Relaxed crystal structures

RaZnCl4 (I41/a), relaxed in r2SCAN+rVV10:
{"group": "I4_1/a", "origin": 2, "cell": {"a": 6.706, "c": 15.4}, "sites": [["Ra", "4a", 0, 0.25, 0.125], ["Zn", "4b", 0, 0.25, 0.625], ["Cl", "16f", 0.1396, 0.0032, 0.7057]]}

RaBeCl4 (I41/a), relaxed in r2SCAN+rVV10:
{"group": "I4_1/a", "origin": 2, "cell": {"a": 6.39, "c": 15.524}, "sites": [["Ra", "4a", 0, 0.25, 0.125], ["Be", "4b", 0, 0.25, 0.625], ["Cl", "16f", 0.1082, 0.0108, 0.6989]]}

RaBeCl4 (I41/a), relaxed in PBEsol:
{"group": "I4_1/a", "origin": 2, "cell": {"a": 6.357, "c": 15.456}, "sites": [["Ra", "4a", 0, 0.25, 0.125], ["Be", "4b", 0, 0.25, 0.625], ["Cl", "16f", 0.1094, 0.0098, 0.6987]]}

RaMgCl4 (I41/a), relaxed in r2SCAN+rVV10:
{"group": "I4_1/a", "origin": 2, "cell": {"a": 6.843, "c": 15.239}, "sites": [["Ra", "4a", 0, 0.25, 0.125], ["Mg", "4b", 0, 0.25, 0.625], ["Cl", "16f", 0.1497, 0.0014, 0.7077]]}

RaBeBr4 (I41/a), relaxed in r2SCAN+rVV10:
{"group": "I4_1/a", "origin": 2, "cell": {"a": 6.8, "c": 16.204}, "sites": [["Ra", "4a", 0, 0.25, 0.125], ["Be", "4b", 0, 0.25, 0.625], ["Br", "16f", 0.1216, 0.012, 0.701]]}

LiAcCl4 (I41/a), relaxed in r2SCAN+rVV10:
{"group": "I4_1/a", "origin": 2, "cell": {"a": 6.651, "c": 14.046}, "sites": [["Ac", "4a", 0, 0.25, 0.125], ["Li", "4b", 0, 0.25, 0.625], ["Cl", "16f", 0.161, -0.0186, 0.7068]]}

BaBeCl4 (I-4), relaxed in r2SCAN+rVV10:
{"group": "I-4", "cell": {"a": 7.441, "c": 5.029}, "sites": [["Ba", "2a", 0, 0, 0], ["Be", "2c", 0, 0.5, 0.25], ["Cl", "8g", 0.1076, 0.3019, 0.4722]]}
